Relaxed surfaces of AgTe2Bi5 (P-3m1)

Miller indices refer to the conventional cell with roughly a = 4.5 Å, c = 30.7 Å. A slab's termination, or an adsorbate's site, needn't be the most stable one. Unless it was free, the lattice is the bulk crystal's, which may come from another functional.

A (0001) slab (2 Ag, 10 Bi and 4 Te atoms), relaxed in r2SCAN+rVV10 with the first 11 atoms held:
16
Lattice="4.4659 0 0 -2.233 3.8676 0 0 0 42.8984" pbc="T T F"
Ag 2.233 1.289 12.165
Ag 0 2.578 13.732
Te 2.233 1.289 15.008
Bi 0 0 17.01
Te 0 2.578 18.667
Bi 2.233 1.289 21.234
Bi 0 0 22.867
Bi 0 2.578 25.357
Bi 2.233 1.289 27.008
Bi 0 2.578 29.894
Bi 2.233 1.289 31.545
Te 2.233 1.289 7.246
Bi 0 0 8.878
Te 0 2.578 10.897
Bi 0 0 34.062
Bi 0 2.578 35.695
